Relaxed crystal structures

SrMgZnN2 (P3m1), relaxed in r2SCAN:
{"group": "P3m1", "cell": {"a": 3.57, "c": 6.26}, "sites": [["Sr", "1a", 0, 0, 0], ["Mg", "1b", "1/3", "2/3", 0.6188], ["Zn", "1c", "2/3", "1/3", 0.3637], ["N", "1b", "1/3", "2/3", 0.2697], ["N", "1c", "2/3", "1/3", 0.7119]]}

LiSr4Mg7ON7 (P3m1), relaxed in r2SCAN:
{"group": "P3m1", "cell": {"a": 7.191, "c": 6.29}, "sites": [["Sr", "1a", 0, 0, 0], ["Sr", "3d", 0.5009, 0.4991, 0.9725], ["Li", "1c", "2/3", "1/3", 0.6368], ["O", "1c", "2/3", "1/3", 0.2639], ["Mg", "3d", 0.164, 0.836, 0.621], ["N", "3d", 0.1667, 0.8333, 0.273], ["Mg", "1b", "1/3", "2/3", 0.3573], ["Mg", "3d", 0.8288, 0.1712, 0.37], ["N", "1b", "1/3", "2/3", 0.7139], ["N", "3d", 0.8344, 0.1656, 0.7127]]}

SrMg2Ga2N4 (P4/m), relaxed in r2SCANh:
{"group": "P4/m", "cell": {"a": 8.298, "c": 3.324}, "sites": [["Sr", "1a", 0, 0, 0], ["Sr", "1d", 0.5, 0.5, 0.5], ["Mg", "4j", 0.1637, 0.3754, 0], ["Ga", "4k", 0.2965, 0.1461, 0.5], ["N", "4j", 0.389, 0.2387, 0], ["N", "4k", 0.0802, 0.2581, 0.5]]}

SrMg3SnN4 (P42/m), relaxed in r2SCANh:
{"group": "P4_2/m", "cell": {"a": 8.545, "c": 6.897}, "sites": [["Sr", "2e", 0, 0, 0.25], ["Sr", "2b", 0.5, 0.5, 0], ["Sn", "4j", 0.3144, 0.1399, 0], ["Mg", "4j", 0.8627, 0.3112, 0], ["Mg", "8k", 0.1789, 0.3661, 0.2499], ["N", "4j", 0.0939, 0.2514, 0], ["N", "4j", 0.2618, 0.908, 0], ["N", "8k", 0.4029, 0.2437, 0.2491]]}

SrMg3GeN4 (P42/m), relaxed in r2SCAN:
{"group": "P4_2/m", "cell": {"a": 8.332, "c": 6.755}, "sites": [["Sr", "2e", 0, 0, 0.25], ["Sr", "2b", 0.5, 0.5, 0], ["Ge", "4j", 0.2989, 0.1511, 0], ["Mg", "4j", 0.8599, 0.3012, 0], ["Mg", "8k", 0.1652, 0.3729, 0.2538], ["N", "4j", 0.0948, 0.2523, 0], ["N", "4j", 0.2609, 0.9308, 0], ["N", "8k", 0.3915, 0.2377, 0.2347]]}

SrMg3SiN4 (P42/m), relaxed in r2SCANh:
{"group": "P4_2/m", "cell": {"a": 8.178, "c": 6.662}, "sites": [["Sr", "2e", 0, 0, 0.25], ["Sr", "2b", 0.5, 0.5, 0], ["Si", "4j", 0.2923, 0.1558, 0], ["Mg", "4j", 0.859, 0.2963, 0], ["Mg", "8k", 0.1583, 0.3757, 0.2563], ["N", "4j", 0.0981, 0.2511, 0], ["N", "4j", 0.2607, 0.9437, 0], ["N", "8k", 0.3851, 0.2322, 0.2243]]}

Sr3Mg4Zn2N6 (C2/m), relaxed in r2SCAN:
{"group": "C2/m", "cell": {"a": 6.185, "b": 10.733, "c": 6.325, "beta": 90.13}, "sites": [["Sr", "2a", 0, 0, 0], ["Sr", "4g", 0, 0.3337, 0], ["Zn", "4i", 0.3398, 0, 0.6393], ["Mg", "8j", 0.3293, 0.337, 0.6257], ["N", "4i", 0.3342, 0, 0.2721], ["N", "8j", 0.3333, 0.3335, 0.2817]]}

Sr4Mg3Zn5N8 (P3m1), relaxed in r2SCANh:
{"group": "P3m1", "cell": {"a": 7.101, "c": 6.248}, "sites": [["Sr", "1a", 0, 0, 0], ["Sr", "3d", 0.5004, 0.4996, -0.0108], ["Zn", "1c", "2/3", "1/3", 0.6244], ["Mg", "3d", 0.1671, 0.8329, 0.6101], ["N", "1c", "2/3", "1/3", 0.2585], ["N", "3d", 0.1668, 0.8332, 0.2639], ["Zn", "1b", "1/3", "2/3", 0.3532], ["Zn", "3d", 0.8295, 0.1705, 0.359], ["N", "1b", "1/3", "2/3", 0.7051], ["N", "3d", 0.8334, 0.1666, 0.7061]]}

SrMgZnN2 (P3), relaxed in r2SCAN:
{"group": "P3", "cell": {"a": 12.867, "c": 6.268}, "sites": [["Sr", "1a", 0, 0, 0], ["Sr", "3d", 0.0779, 0.3087, 0.0034], ["Sr", "3d", 0.1548, 0.6157, -0.0033], ["Sr", "3d", 0.3067, 0.2305, 0.0028], ["Sr", "3d", 0.5372, 0.152, -0.0055], ["Zn", "1b", "1/3", "2/3", 0.6326], ["Mg", "3d", 0.41, 0.9738, 0.6166], ["Mg", "3d", 0.4838, 0.2812, 0.6219], ["Mg", "3d", 0.6411, 0.898, 0.6179], ["Mg", "3d", 0.8712, 0.8201, 0.6197], ["N", "1b", "1/3", "2/3", 0.2648], ["N", "3d", 0.4102, 0.9736, 0.2703], ["N", "3d", 0.487, 0.2818, 0.2712], ["N", "3d", 0.6403, 0.8971, 0.2708], ["N", "3d", 0.8716, 0.8206, 0.2705], ["Mg", "1c", "2/3", "1/3", 0.3671], ["Zn", "3d", 0.7433, 0.6401, 0.3625], ["Zn", "3d", 0.8208, 0.9488, 0.365], ["Zn", "3d", 0.9738, 0.5637, 0.3611], ["Zn", "3d", 0.209, 0.492, 0.3663], ["N", "1c", "2/3", "1/3", 0.7107], ["N", "3d", 0.743, 0.6415, 0.7134], ["N", "3d", 0.8203, 0.9487, 0.7124], ["N", "3d", 0.9752, 0.5644, 0.7132], ["N", "3d", 0.2056, 0.4876, 0.713]]}

SrMgZnN2 (C2/m), relaxed in r2SCAN:
{"group": "C2/m", "cell": {"a": 12.773, "b": 3.496, "c": 7.105, "beta": 105.07}, "sites": [["Zn", "2a", 0, 0, 0], ["Zn", "2c", 0, 0, 0.5], ["N", "4i", 0.1481, 0, 0.0494], ["N", "4i", 0.1449, 0, 0.6089], ["Mg", "4i", 0.6712, 0, 0.8466], ["Sr", "4i", 0.6584, 0, 0.3251]]}

SrMgZnN2 (P-3m1), relaxed in r2SCAN:
{"group": "P-3m1", "cell": {"a": 3.565, "c": 12.553}, "sites": [["Sr", "1a", 0, 0, 0], ["Sr", "1b", 0, 0, 0.5], ["Zn", "2d", "2/3", "1/3", 0.1825], ["Mg", "2d", "1/3", "2/3", 0.3106], ["N", "2d", "1/3", "2/3", 0.1377], ["N", "2d", "2/3", "1/3", 0.3592]]}

SrMgZnN2 (P-3m1), relaxed in r2SCAN:
{"group": "P-3m1", "cell": {"a": 3.565, "c": 25.101}, "sites": [["Sr", "1a", 0, 0, 0], ["Sr", "2c", 0, 0, 0.25], ["Sr", "1b", 0, 0, 0.5], ["N", "2d", "1/3", "2/3", 0.0689], ["Zn", "2d", "2/3", "1/3", 0.0913], ["Mg", "2d", "1/3", "2/3", 0.1553], ["N", "2d", "2/3", "1/3", 0.1796], ["N", "2d", "1/3", "2/3", 0.3188], ["Zn", "2d", "2/3", "1/3", 0.3412], ["Mg", "2d", "1/3", "2/3", 0.4053], ["N", "2d", "2/3", "1/3", 0.4296]]}
